Relaxed structures from a DFT study of interstitial Se inside the layer in free-standing monolayer InSe

They can include metastable forms and reference structures, such as a clean host or a free molecule. Learned potentials proposed many of the starting structures, and made any amorphous part.

A slab (In72Se73, charge +1, net moment 1 μB), relaxed in rev-vdW-DF2:
145
Lattice="24.2958 0 0 -12.1479 21.0408 0 0 0 21" pbc="T T F"
Se 0.041 2.573 7.368
Se 9.94 19.733 7.428
Se -9.986 19.791 7.601
Se 4.032 2.349 7.847
Se 8.096 2.344 7.803
Se 12.15 2.338 7.808
Se 16.202 2.329 7.795
Se 2.043 5.84 7.847
Se 6.086 5.848 7.792
Se 10.129 5.845 7.805
Se 14.176 5.839 7.804
Se 18.223 5.837 7.801
Se 12.152 9.347 7.804
Se 16.202 9.349 7.806
Se -4.045 9.366 7.804
Se 0.005 9.384 7.782
Se 4.052 9.355 7.804
Se 8.102 9.351 7.808
Se -6.077 12.865 7.802
Se -2.03 12.867 7.807
Se 2.022 12.864 7.807
Se 6.074 12.859 7.805
Se 10.126 12.852 7.796
Se 14.171 12.856 7.802
Se -8.111 16.372 7.829
Se -4.055 16.371 7.798
Se -0.009 16.37 7.806
Se 4.035 16.357 7.799
Se 12.139 16.368 7.837
Se -6.086 19.884 7.828
Se -2.032 19.876 7.804
Se 2.02 19.873 7.81
Se 6.05 19.855 7.783
Se -2.008 5.851 7.937
Se 8.107 16.371 7.865
Se 20.285 2.279 7.951
In 24.254 0.03 8.107
In -1.885 3.409 9.048
In 4.025 0.003 9.095
In 8.104 0.013 9.099
In 12.142 -0.001 9.097
In 1.944 3.46 9.079
In 6.09 3.527 9.1
In 10.126 3.51 9.096
In 14.176 3.503 9.095
In 18.194 3.509 9.099
In 4.085 7.024 9.1
In 8.108 7.014 9.096
In 12.152 7.011 9.096
In 16.189 7.013 9.095
In 20.208 7.045 9.096
In 0.055 7.083 9.099
In -6.079 10.532 9.096
In -2.017 10.536 9.096
In 2.034 10.532 9.095
In 6.078 10.522 9.096
In 10.128 10.515 9.095
In 14.172 10.516 9.094
In -4.055 14.038 9.096
In -0.002 14.035 9.096
In 4.049 14.027 9.095
In 8.104 14.005 9.099
In 12.143 14.003 9.098
In 16.192 14.018 9.097
In -6.067 17.535 9.099
In -2.032 17.539 9.096
In 2.017 17.533 9.096
In 6.04 17.533 9.096
In 10.137 17.613 9.082
In 14.158 17.551 9.094
In 8.149 20.898 9.088
In 4.05 21.033 9.096
Se 23.511 0.648 10.501
In 4.024 0.002 11.908
In 8.104 0.011 11.904
In 12.142 -0.002 11.904
In -1.884 3.411 11.949
In 1.944 3.46 11.924
In 6.09 3.526 11.903
In 10.126 3.509 11.905
In 14.175 3.502 11.905
In 18.192 3.51 11.897
In 4.085 7.024 11.901
In 8.108 7.013 11.906
In 12.152 7.01 11.903
In 16.189 7.012 11.904
In 20.207 7.045 11.902
In 0.055 7.084 11.899
In -6.079 10.531 11.903
In -2.018 10.535 11.905
In 2.034 10.532 11.904
In 6.078 10.521 11.904
In 10.128 10.514 11.904
In 14.172 10.515 11.903
In -4.054 14.037 11.903
In -0.002 14.034 11.903
In 4.049 14.026 11.904
In 8.104 14.004 11.9
In 12.143 14.003 11.902
In 16.192 14.017 11.902
In -6.067 17.534 11.901
In -2.032 17.538 11.904
In 2.017 17.532 11.904
In 6.039 17.532 11.901
In 10.136 17.612 11.92
In 14.157 17.55 11.908
In 8.149 20.897 11.909
In 4.049 21.032 11.903
In 24.253 0.031 12.895
Se 20.284 2.28 13.042
Se -2.008 5.851 13.06
Se 8.106 16.37 13.133
Se 4.032 2.347 13.156
Se 8.096 2.343 13.2
Se 12.151 2.337 13.193
Se 16.202 2.328 13.204
Se 2.042 5.841 13.153
Se 6.086 5.847 13.211
Se 10.13 5.844 13.196
Se 14.176 5.838 13.195
Se 18.223 5.835 13.197
Se 12.153 9.346 13.194
Se 16.202 9.348 13.193
Se -4.046 9.366 13.197
Se 0.005 9.384 13.219
Se 4.052 9.355 13.197
Se 8.102 9.351 13.193
Se -6.077 12.863 13.196
Se -2.03 12.867 13.193
Se 2.023 12.863 13.193
Se 6.074 12.859 13.194
Se 10.125 12.851 13.204
Se 14.171 12.855 13.197
Se -8.111 16.37 13.171
Se -4.055 16.369 13.202
Se -0.009 16.369 13.194
Se 4.035 16.356 13.2
Se 12.138 16.366 13.165
Se -6.086 19.882 13.174
Se -2.032 19.874 13.198
Se 2.021 19.872 13.19
Se 6.05 19.854 13.214
Se -9.987 19.791 13.401
Se 0.039 2.574 13.632
Se 9.938 19.733 13.573

A slab (In72Se73), relaxed in rev-vdW-DF2:
145
Lattice="24.2958 0 0 -12.1479 21.0408 0 0 0 21" pbc="T T F"
Se 9.92 19.761 7.379
Se 0.03 2.555 7.482
Se -9.927 19.798 7.487
Se 4.053 2.345 7.845
Se 12.156 2.343 7.809
Se 16.209 2.335 7.802
Se 8.108 2.352 7.797
Se -2.024 5.825 7.838
Se 2.035 5.844 7.841
Se 14.178 5.849 7.807
Se 18.226 5.834 7.799
Se 6.085 5.856 7.797
Se 10.132 5.856 7.806
Se -4.052 9.348 7.805
Se -0.005 9.354 7.795
Se 4.047 9.357 7.801
Se 8.102 9.366 7.809
Se 12.149 9.364 7.808
Se 16.196 9.357 7.812
Se -6.084 12.867 7.805
Se -2.035 12.858 7.808
Se 2.014 12.855 7.807
Se 6.067 12.863 7.806
Se 10.121 12.879 7.802
Se 14.161 12.877 7.798
Se -8.12 16.385 7.84
Se -4.054 16.369 7.795
Se -0.014 16.367 7.807
Se 4.024 16.356 7.798
Se 8.073 16.366 7.809
Se -6.074 19.89 7.842
Se -2.026 19.877 7.802
Se 2.019 19.874 7.806
Se 6.055 19.858 7.808
Se 20.284 2.299 7.873
Se 12.128 16.424 7.871
In 0.002 0.008 8.103
In 8.117 0.021 9.098
In 12.149 0.001 9.095
In -1.944 3.447 9.089
In 1.982 3.48 9.082
In 6.102 3.529 9.097
In 10.135 3.518 9.094
In 14.188 3.508 9.094
In 18.229 3.5 9.098
In -0.005 7.028 9.097
In 4.07 7.028 9.097
In 8.109 7.028 9.094
In 12.157 7.025 9.095
In 16.206 7.012 9.094
In 20.24 7.009 9.097
In -6.073 10.527 9.094
In -2.028 10.519 9.094
In 2.018 10.519 9.094
In 6.07 10.53 9.095
In 10.126 10.543 9.095
In 14.171 10.539 9.094
In -4.058 14.034 9.094
In -0.009 14.029 9.095
In 4.039 14.027 9.095
In 8.091 14.042 9.097
In 12.14 14.047 9.098
In 16.184 14.032 9.097
In -6.068 17.531 9.099
In -2.035 17.538 9.094
In 2.014 17.535 9.095
In 6.046 17.524 9.095
In -10.14 17.639 9.09
In 10.077 17.655 9.082
In 8.172 20.948 9.082
In -8.146 21.027 9.085
In 4.052 21.036 9.097
Se 11.405 20.648 10.5
In 8.116 0.02 11.898
In 12.149 0.001 11.901
In -1.944 3.448 11.908
In 1.984 3.479 11.913
In 6.1 3.528 11.899
In 10.135 3.519 11.902
In 14.188 3.509 11.902
In 18.23 3.5 11.899
In -0.006 7.029 11.897
In 4.07 7.028 11.897
In 8.109 7.028 11.902
In 12.157 7.026 11.901
In 16.206 7.012 11.902
In 20.24 7.009 11.899
In -6.073 10.527 11.901
In -2.028 10.519 11.902
In 2.018 10.519 11.902
In 6.07 10.53 11.901
In 10.126 10.543 11.902
In 14.171 10.538 11.903
In -4.057 14.034 11.902
In -0.009 14.028 11.902
In 4.039 14.027 11.902
In 8.09 14.042 11.901
In 12.14 14.047 11.899
In 16.185 14.032 11.899
In -6.068 17.531 11.898
In -2.035 17.538 11.902
In 2.014 17.534 11.902
In 6.046 17.524 11.903
In -10.14 17.639 11.909
In 10.077 17.655 11.918
In 8.171 20.947 11.919
In -8.146 21.028 11.914
In 4.052 21.036 11.901
In 0.002 0.008 12.896
Se 20.284 2.3 13.125
Se 12.128 16.424 13.128
Se 4.052 2.346 13.154
Se 12.156 2.343 13.187
Se 16.209 2.335 13.195
Se 8.108 2.352 13.199
Se -2.023 5.825 13.158
Se 2.035 5.844 13.153
Se 14.178 5.849 13.19
Se 18.227 5.834 13.198
Se 6.085 5.856 13.198
Se 10.132 5.856 13.19
Se -4.052 9.348 13.19
Se -0.005 9.354 13.201
Se 4.047 9.357 13.194
Se 8.101 9.365 13.188
Se 12.149 9.364 13.19
Se 16.196 9.357 13.185
Se -6.083 12.867 13.19
Se -2.035 12.858 13.188
Se 2.013 12.855 13.19
Se 6.067 12.862 13.191
Se 10.121 12.879 13.195
Se 14.161 12.877 13.198
Se -8.12 16.385 13.158
Se -4.054 16.369 13.201
Se -0.014 16.367 13.19
Se 4.024 16.356 13.2
Se 8.073 16.366 13.189
Se -6.074 19.89 13.155
Se -2.026 19.877 13.194
Se 2.019 19.874 13.191
Se 6.054 19.858 13.192
Se 0.03 2.556 13.514
Se -9.927 19.798 13.511
Se 9.92 19.761 13.621
